Relaxed point defects in SbNbO4 (Cc)

Each is one defect in a periodic cell, named by the atoms that it adds and removes. Nearby atoms may have rearranged, and its site needn't be the most stable one. Unless it was free, the lattice is the bulk crystal's, which may come from another functional.

N in place of one O atom (NNb12O47Sb12, charge +1), loosely relaxed in r2SCAN:
72
Lattice="4.9064 -7.3506 5.6373 4.9064 7.3506 5.6373 -2.4481 0 10.8862" pbc="T T T"
Nb 2.277 -1.183 2.79
O 2.86 -2.645 4.137
O 1.574 -0.165 4.196
O 2.906 2.15 4.152
Nb 1.946 -3.487 5.544
Nb 1.614 1.325 5.595
O 3.875 -4.37 5.78
O 3.672 0.391 5.896
O 3.684 5.313 5.92
O 2.244 2.711 6.82
O 2.338 -2.081 6.853
O 0.912 0.188 6.922
Sb 4.397 -5.845 7.02
Sb 4.383 3.862 7.113
Sb 4.351 -1.009 7.155
O 5.581 -4.583 8.043
O 5.533 0.436 8.12
O 5.526 5.273 8.083
N 2.888 -5.018 8.288
Nb 1.066 -1.27 8.346
Nb 7.212 -3.781 8.584
O 3.072 -0.367 8.617
Nb 7.244 1.145 8.602
O 3.107 4.437 8.633
O 1.672 -2.698 9.608
O 1.704 2.187 9.576
O 0.373 -0.163 9.672
Sb 3.622 -3.715 9.845
O 7.821 -0.321 9.784
O 6.487 -2.665 9.868
Sb 3.819 1.016 9.851
O 6.575 2.175 10.044
Sb 3.845 5.773 9.952
O 4.83 -5.317 10.689
O 4.888 -0.458 10.762
O 5.02 4.341 10.872
Nb 0.574 1.361 11.039
O 2.433 -4.481 11.326
Nb 6.597 -1.151 11.275
O 2.486 0.408 11.324
O 2.482 5.161 11.362
O 1.024 -2.188 12.304
O -0.299 0.213 12.326
O 1.145 2.697 12.347
Sb 3.148 -5.956 12.492
O 7.086 0.247 12.494
O 5.872 -2.295 12.578
Sb 3.152 -1.016 12.569
Sb 3.124 3.793 12.68
O 6.701 2.76 13.084
O 4.33 0.403 13.444
O 4.307 -4.534 13.502
O 4.312 5.287 13.527
O 1.908 -5.361 14.037
Nb 6.025 -3.749 13.961
O 1.843 -0.388 14.037
Nb 6.011 1.024 14.105
O 1.843 4.49 14.095
Sb 2.738 -3.88 15.121
O 5.28 -2.624 15.27
O 6.679 -0.278 15.315
Sb 2.492 1.019 15.326
O 5.247 2.238 15.335
Sb 2.506 5.943 15.321
O 3.822 -5.201 16.171
O 3.726 -0.412 16.22
O 3.655 4.479 16.25
Nb 5.342 3.732 16.732
Nb 5.38 -1.188 16.759
O 4.652 -2.337 18.02
O 5.958 0.218 17.977
O 4.659 2.629 18.091

N in place of one O atom (NNb12O47Sb12, charge +3, atomic moments summing to 1.5 μB), loosely relaxed in r2SCAN:
72
Lattice="4.9064 -7.3506 5.6373 4.9064 7.3506 5.6373 -2.4481 0 10.8862" pbc="T T T"
Nb 2.287 -1.095 2.843
Nb 2.45 3.403 2.897
O 2.879 -2.632 4.095
O 1.523 -0.137 4.25
O 2.957 2.161 4.241
Nb 1.865 -3.466 5.471
Nb 1.702 1.277 5.743
O 3.69 5.19 5.812
O 3.76 -4.41 5.874
O 3.659 0.347 5.945
Sb 4.624 -5.912 6.934
O 2.298 -2.207 6.886
O 2.324 2.708 6.917
O 0.956 0.166 7.022
Sb 4.37 3.823 7.113
Sb 4.438 -1.069 7.16
O 5.619 -4.659 8.098
O 5.485 5.364 8.105
O 5.502 0.402 8.156
Nb 1.141 -1.388 8.366
O 3.095 -5.415 8.551
Nb 7.241 1.177 8.575
O 3.11 4.482 8.585
O 3.088 -0.494 8.66
O 1.56 -2.919 9.53
O 1.573 2.269 9.585
O 6.422 -2.7 9.725
O 0.411 -0.282 9.729
Sb 3.954 5.917 9.71
Sb 3.781 -3.989 9.801
O 7.805 -0.27 9.8
Sb 3.874 0.964 9.795
O 6.496 2.244 9.948
O 4.928 -0.425 10.797
O 4.989 4.609 10.764
O 4.927 -5.301 10.86
Nb 0.607 1.287 10.938
Nb 6.622 -1.331 11.014
Nb 0.568 -3.513 11.202
O 2.489 5.435 11.235
O 2.511 0.451 11.337
O 2.496 -4.485 11.366
O 1.046 -2.136 12.34
O 1.052 2.641 12.313
O 7.166 0.122 12.431
O -0.34 0.224 12.354
Sb 3.215 3.977 12.447
O 5.871 -2.344 12.455
O 5.775 2.768 12.542
Sb 3.196 -5.902 12.631
Sb 3.25 -0.928 12.616
O 4.416 0.434 13.52
Nb 6.175 1.24 13.482
O 4.301 5.32 13.501
O 4.281 -4.438 13.611
Nb 6.01 -3.617 13.928
O 1.88 4.465 13.983
O 1.871 -5.291 14.09
O 1.856 -0.32 14.056
O 5.404 -2.334 15.172
Sb 2.656 -3.857 15.251
Sb 2.619 5.827 15.271
Sb 2.544 0.994 15.417
O 5.365 1.845 15.6
N 5.996 0.742 15.66
O 3.755 4.401 16.198
O 3.695 -5.308 16.268
O 3.625 -0.48 16.368
Nb 5.359 -1.232 16.86
O 4.585 -2.386 18.018
O 5.968 0.165 18.083
O 4.703 2.598 18.058

N in place of one O atom (NNb12O47Sb12, charge +2, atomic moments summing to 0.7 μB), loosely relaxed in r2SCAN:
72
Lattice="4.9064 -7.3506 5.6373 4.9064 7.3506 5.6373 -2.4481 0 10.8862" pbc="T T T"
Nb 2.311 -1.197 2.878
Nb 2.434 3.468 2.87
O 2.891 -2.674 4.127
O 1.551 -0.15 4.225
O 2.945 2.194 4.205
Nb 1.815 -3.501 5.573
Nb 1.717 1.294 5.713
O 3.694 5.163 5.812
O 3.728 -4.442 5.905
O 3.684 0.383 5.919
O 2.33 -2.167 6.872
O 2.325 2.714 6.918
Sb 4.55 -5.921 7.015
O 0.986 0.167 6.984
Sb 4.464 -1.042 7.134
Sb 4.338 3.782 7.111
O 5.614 -4.616 8.078
O 5.491 5.328 8.104
O 5.514 0.398 8.166
Nb 1.155 -1.364 8.373
O 3.127 -5.406 8.535
O 3.1 -0.473 8.643
Nb 7.237 1.173 8.618
O 3.112 4.478 8.587
O 1.584 -2.876 9.539
O 1.576 2.263 9.589
O 6.44 -2.661 9.73
O 0.398 -0.24 9.681
Sb 3.971 5.922 9.683
Sb 3.779 -3.984 9.806
Sb 3.844 0.973 9.811
O 7.81 -0.243 9.854
O 6.48 2.258 9.957
O 4.944 -5.298 10.833
O 4.929 -0.415 10.8
O 4.984 4.622 10.771
Nb 0.54 1.288 10.981
Nb 6.617 -1.318 11.075
Nb 0.546 -3.606 11.164
O 2.521 5.486 11.231
O 2.484 0.416 11.305
O 2.495 -4.529 11.353
O 1.031 -2.223 12.326
O -0.264 0.16 12.35
O 1.044 2.662 12.294
Sb 3.23 4.012 12.439
O 5.856 -2.369 12.459
O 7.2 0.069 12.512
Sb 3.204 -0.985 12.551
O 5.797 2.822 12.615
Sb 3.17 -5.904 12.672
O 4.355 0.422 13.407
O 4.308 5.341 13.499
O 4.26 -4.404 13.622
Nb 6.104 1.171 13.55
Nb 5.996 -3.636 13.982
O 1.89 4.487 13.971
O 1.849 -5.245 14.104
O 1.874 -0.393 14.054
O 5.434 -2.306 15.188
Sb 2.604 -3.833 15.301
Sb 2.625 5.819 15.287
Sb 2.556 0.989 15.361
N 5.956 0.657 15.536
O 5.416 1.883 15.487
O 3.753 4.363 16.163
O 3.677 -5.314 16.263
O 3.635 -0.429 16.38
Nb 5.418 -1.124 16.847
O 4.626 -2.317 18.005
O 4.672 2.557 18.049
O 6.036 0.186 18.158

N in place of one O atom (NNb12O47Sb12, atomic moments summing to 0.7 μB), loosely relaxed in r2SCAN:
72
Lattice="4.9064 -7.3506 5.6373 4.9064 7.3506 5.6373 -2.4481 0 10.8862" pbc="T T T"
Nb 2.323 -1.303 2.914
O 2.897 -2.714 4.146
O 2.911 2.185 4.149
O 1.598 -0.166 4.212
Nb 1.738 -3.575 5.633
Nb 1.717 1.31 5.634
O 3.733 -4.496 5.88
O 3.71 0.398 5.885
O 3.706 5.295 5.89
O 2.316 -2.18 6.866
O 0.999 0.166 6.934
O 2.306 2.713 6.864
Sb 4.382 -5.933 7.124
Sb 4.39 -1.022 7.131
Sb 4.386 3.868 7.127
O 5.59 -4.518 8.026
O 5.552 0.393 8.065
O 5.535 5.295 8.07
Nb 1.108 -1.303 8.365
N 3.063 -5.263 8.62
Nb 7.243 -3.766 8.558
O 3.102 -0.405 8.613
Nb 7.238 1.14 8.568
O 3.102 4.487 8.612
O 1.692 -2.732 9.588
O 1.706 2.175 9.582
O 0.393 -0.176 9.665
O 6.522 -2.615 9.846
O 7.823 -0.276 9.78
Sb 3.786 5.911 9.85
Sb 3.772 -3.798 9.923
Sb 3.769 1.028 9.856
O 6.52 2.265 9.876
O 4.922 -5.291 10.782
O 4.917 -0.402 10.794
O 4.94 4.493 10.794
Nb 0.508 1.314 11.09
Nb 6.613 -1.146 11.276
O 2.482 0.4 11.328
O 2.497 5.302 11.335
O 2.482 -4.469 11.377
O 1.057 -2.176 12.302
O 1.103 2.722 12.306
O -0.222 0.176 12.38
O 7.202 0.247 12.495
Sb 3.16 -5.931 12.578
O 5.893 -2.297 12.569
Sb 3.16 -1.029 12.57
O 5.965 2.629 12.614
Sb 3.169 3.874 12.583
O 4.321 -4.516 13.524
O 4.28 0.39 13.503
O 4.331 5.294 13.51
Nb 6.019 -3.761 13.998
Nb 5.99 1.135 14.014
O 1.883 -5.323 14.066
O 1.867 -0.424 14.059
O 1.885 4.497 14.057
O 6.622 -0.265 15.217
Sb 2.588 -3.891 15.286
O 5.309 -2.619 15.297
Sb 2.566 1.005 15.286
O 5.257 2.255 15.322
Sb 2.542 5.927 15.307
O 3.742 -5.284 16.204
O 3.718 -0.4 16.228
O 3.699 4.501 16.236
Nb 5.412 -1.142 16.73
Nb 5.389 3.758 16.73
O 5.994 0.274 17.941
O 4.693 -2.275 18.017
O 4.68 2.625 18.037

N in place of one O atom (NNb24O95Sb24, charge -1), relaxed in r2SCAN:
144
Lattice="12.261 4.9004 0.3883 -6.1305 12.251 -0.1942 3.6824 7.3506 11.0804" pbc="T T T"
Nb -3.213 8.681 0.011
Nb 2.934 1.31 0.205
Nb 2.932 6.222 0.209
Nb 2.931 11.117 0.211
O -1.205 2.855 0.264
O -1.208 7.762 0.265
O -1.202 12.659 0.258
Nb 9.061 3.765 0.409
Nb 9.056 8.661 0.407
O 4.929 5.314 0.456
O 4.924 10.207 0.461
O 4.929 15.129 0.451
O -2.616 10.072 1.239
O -3.914 12.422 1.305
O 3.523 2.715 1.427
O 3.518 7.623 1.428
O 3.521 12.54 1.401
O 2.213 5.068 1.491
Sb -0.538 6.327 1.499
O 2.213 9.982 1.512
Sb -0.511 11.247 1.513
O 2.237 14.89 1.49
O 9.661 5.189 1.623
O 9.651 10.073 1.624
Sb 5.612 3.878 1.689
O 8.339 7.525 1.703
Sb 5.591 8.79 1.723
O 8.343 12.432 1.694
Sb 5.6 13.693 1.684
Sb 11.722 6.324 1.895
O 0.637 2.84 2.424
O 0.631 7.743 2.425
O 0.614 12.661 2.442
O 6.771 5.285 2.628
O 6.785 10.197 2.588
O 6.768 15.096 2.621
Nb 2.319 3.591 2.924
Nb 2.311 8.497 2.943
O -1.815 11.852 2.986
Nb 2.354 13.334 2.984
Nb 8.456 6.039 3.13
Nb 8.444 10.946 3.121
Nb 8.454 15.844 3.124
O 4.32 4.497 3.169
O 4.298 9.422 3.183
O 4.321 14.316 3.164
O 10.447 6.952 3.375
O 10.448 11.845 3.372
O -3.223 14.443 3.957
O 2.915 7.082 4.148
O 1.607 4.739 4.213
Sb -1.138 8.377 4.224
O 1.573 9.6 4.245
N 2.957 11.943 4.167
Sb -1.13 13.28 4.219
O 1.601 14.545 4.232
O 2.921 16.891 4.159
O 9.03 9.539 4.349
Sb 4.983 5.925 4.414
O 7.739 7.181 4.419
Sb 4.86 10.905 4.436
O 7.748 12.1 4.415
O 9.043 14.451 4.352
Sb 4.986 15.732 4.424
O 7.732 16.992 4.412
Sb 11.105 8.382 4.626
O 0.023 6.966 5.156
O 0.009 11.866 5.176
O 0.014 16.76 5.157
O 6.151 14.314 5.344
O 6.157 19.218 5.344
O 6.123 9.375 5.368
Nb 1.731 11.158 5.626
Nb 1.697 15.995 5.641
Nb 1.71 6.211 5.653
O -2.426 12.661 5.703
Nb 7.802 8.678 5.833
Nb 7.836 13.564 5.844
Nb 7.841 18.467 5.842
O 3.701 5.297 5.892
O 3.695 10.186 5.949
O 3.704 15.104 5.902
O 9.836 7.753 6.096
O 9.838 12.664 6.096
O 2.314 7.589 6.879
O 1.028 9.944 6.946
O 2.291 12.527 6.907
Sb -1.758 16.126 6.949
O 2.3 17.411 6.874
O 0.981 14.874 6.955
O 7.128 7.515 7.146
O 8.417 10.078 7.066
O 7.119 12.429 7.141
O 8.427 14.97 7.066
O 7.121 17.321 7.133
Sb 4.363 18.57 7.135
O 8.432 19.868 7.069
Sb 4.397 8.76 7.155
Sb 4.367 13.682 7.153
O 13.243 9.957 7.32
Sb 10.504 11.23 7.335
Sb 10.513 16.134 7.329
O -0.592 12.644 7.88
O -0.591 17.541 7.866
O 5.547 10.187 8.077
O 5.539 15.097 8.068
O 5.54 19.983 8.072
O 11.667 12.639 8.272
Nb 1.09 13.396 8.387
Nb 1.094 18.293 8.36
O 3.106 9.38 8.64
Nb 7.231 10.944 8.566
O 3.087 14.313 8.628
Nb 7.227 15.846 8.564
O 3.094 19.192 8.624
Nb 7.221 20.743 8.566
Nb 13.356 13.417 8.741
O 9.223 11.851 8.816
O 9.221 16.754 8.813
O 9.215 21.66 8.81
O 1.682 11.993 9.607
O 1.685 16.889 9.597
Sb -2.395 18.211 9.649
O 0.37 14.542 9.675
O 0.384 19.44 9.659
O 7.824 9.543 9.793
O 7.813 14.445 9.788
O 7.818 19.337 9.788
Sb 3.764 10.822 9.866
O 6.514 12.093 9.856
Sb 3.754 15.742 9.874
O 6.514 16.991 9.858
Sb 3.763 20.627 9.859
O 6.511 21.89 9.854
O 13.969 11.987 9.968
Sb 9.901 13.279 10.057
O 12.641 14.532 10.064
Sb 9.888 18.177 10.061
O -1.212 16.781 10.592
O 4.93 9.414 10.794
O 4.926 14.32 10.788
O 4.921 19.21 10.795
O 11.044 11.866 10.992
O 11.056 16.756 10.975
